Relaxed point defects in LiDyO2 (P21/c)

Each is one defect in a periodic cell, named by the atoms that it adds and removes. Nearby atoms may have rearranged, and its site needn't be the most stable one. Unless it was free, the lattice is the bulk crystal's, which may come from another functional.

One O vacancy (Dy24Li24O47), relaxed in r2SCAN:
95
Lattice="0.0453 0 10.9639 0 12.1715 0 -9.3309 -18.2573 -5.3958" pbc="T T T"
O -7.233 -10.197 -3.484
O -7.212 -4.14 -3.443
Dy -6.263 -8.324 -2.82
Dy -6.272 -2.258 -2.78
Dy -9.279 -16.02 -2.514
Dy -9.281 -9.935 -2.513
Li -6.151 -11.233 -2.315
Li -6.135 -5.129 -2.272
O -8.311 -14.142 -1.859
O -8.32 -8.046 -1.865
O -5.098 -9.788 -1.403
O -5.082 -3.693 -1.392
O -5.777 -6.738 -1.239
O -5.783 -0.67 -1.219
O -2.559 -5.002 -0.771
O -2.563 1.086 -0.769
O -8.756 -17.168 -0.704
O -8.768 -11.081 -0.702
Li -4.725 -8.165 -0.361
Li -4.725 -2.082 -0.339
Dy -7.802 -12.966 -0.06
Dy -7.792 -6.883 -0.064
Dy -1.591 -0.799 -0.133
Dy -1.598 5.28 -0.121
Dy -4.61 -5.285 0.19
Dy -4.617 0.801 0.183
Li -1.491 2.073 0.423
Li -1.49 8.163 0.419
Li -7.685 -10.09 0.477
Li -7.683 -4.003 0.479
O -3.638 -1.081 0.82
O -3.651 5 0.828
O -0.426 0.653 1.297
O -0.432 6.744 1.292
O -6.634 -11.517 1.363
O -6.626 -5.428 1.363
O -1.109 9.78 1.446
O -7.316 -8.477 1.518
O -7.324 -2.383 1.523
O -1.129 3.687 1.457
O -4.094 -4.123 1.987
O -4.098 1.954 1.994
Li -0.007 5.101 2.295
Li -0.044 11.199 2.322
Li -6.265 -7.051 2.406
Li -6.279 -0.955 2.423
Dy -3.122 -2.239 2.62
Dy -3.134 3.846 2.634
Dy -6.152 -9.939 2.946
Dy -6.15 -3.834 2.944
Li -9.227 -17.288 3.228
Li -9.231 -11.206 3.223
Li -3.03 -5.115 3.183
Li -2.993 0.968 3.155
O -5.192 -8.055 3.59
O -5.164 -1.951 3.574
O -8.183 -15.869 4.1
O -8.17 -9.782 4.107
O -1.96 -3.689 4.05
O -1.958 2.394 4.052
O -2.634 -0.646 4.201
O -2.664 5.439 4.216
O -8.86 -12.823 4.272
O -8.858 -6.735 4.265
O -5.644 -5.009 4.736
O -5.667 -11.129 4.757
Li -7.873 -14.279 5.125
Li -1.551 -2.065 5.058
Li -1.591 4.02 5.078
Li -7.806 -8.155 5.151
Dy -4.677 -6.89 5.389
Dy -4.623 -0.802 5.372
Dy -1.477 0.811 5.637
Dy -1.496 6.896 5.637
Dy -7.726 -11.339 5.696
Dy -7.693 -5.273 5.695
Li -4.616 -4.005 5.953
Li -4.602 2.059 5.954
O -6.735 -7.163 6.341
O -0.53 5.008 6.275
O -0.512 11.092 6.273
O -3.518 -5.427 6.816
O -3.493 0.655 6.798
O -4.238 -2.374 6.972
O -4.207 3.692 6.971
O -0.975 1.963 7.442
O -0.977 8.048 7.443
Li -3.175 -0.952 7.869
Li -3.151 5.125 7.855
Dy -0.016 3.848 8.075
Dy -0.009 9.936 8.077
Dy -3.03 -3.839 8.392
Dy -3.031 2.243 8.39
O -2.067 -1.949 9.022
O -2.069 4.13 9.033
